Relaxed crystal structures

BeTiO3 (C2/m), relaxed in r2SCAN:
{"group": "C2/m", "cell": {"a": 11.816, "b": 2.898, "c": 5.436, "beta": 102.62}, "sites": [["Be", "4i", 0.0884, 0, 0.7851], ["Ti", "4i", 0.3565, 0, 0.6962], ["O", "4i", 0.156, 0, 0.0854], ["O", "4i", 0.4854, 0, 0.2502], ["O", "4i", 0.1684, 0, 0.5713]]}

TiPN3 (C2/m), relaxed in r2SCAN:
{"group": "C2/m", "cell": {"a": 12.463, "b": 2.856, "c": 5.604, "beta": 100.96}, "sites": [["P", "4i", 0.0883, 0, 0.7868], ["Ti", "4i", 0.3407, 0, 0.6932], ["N", "4i", 0.1517, 0, 0.0696], ["N", "4i", 0.4849, 0, 0.2529], ["N", "4i", 0.1696, 0, 0.587]]}

TiPN3 (C2/c), relaxed in r2SCAN:
{"group": "C2/c", "cell": {"a": 10.108, "b": 8.46, "c": 5.298, "beta": 112.41}, "sites": [["Ti", "4e", 0, 0.889, 0.25], ["Ti", "4e", 0, 0.2751, 0.25], ["P", "8f", 0.2905, 0.0846, 0.3041], ["N", "8f", 0.1174, 0.099, 0.1615], ["N", "8f", 0.3832, 0.2447, 0.3411], ["N", "8f", 0.3457, 0.0423, 0.6307]]}

TiPN3 (Amm2), no spin, relaxed in r2SCAN:
{"group": "Amm2", "cell": {"a": 2.825, "b": 5.312, "c": 8.491}, "sites": [["P", "2a", 0, 0, 0], ["Ti", "2b", 0.5, 0, 0.3471], ["N", "2b", 0.5, 0, 0.1118], ["N", "4d", 0, 0.2547, 0.8985]]}

TiPN3 (Cc), no spin, relaxed in r2SCAN:
{"group": "Cc", "cell": {"a": 9.764, "b": 5.327, "c": 5.054, "beta": 88.01}, "sites": [["P", "4a", 0.168, 0.1693, 0.285], ["Ti", "4a", 0.8292, 0.2119, 0.3371], ["N", "4a", 0.2289, 0.0469, 0.5621], ["N", "4a", 0.7682, 0.1029, 0.6948], ["N", "4a", 0.0109, 0.2232, 0.2905]]}
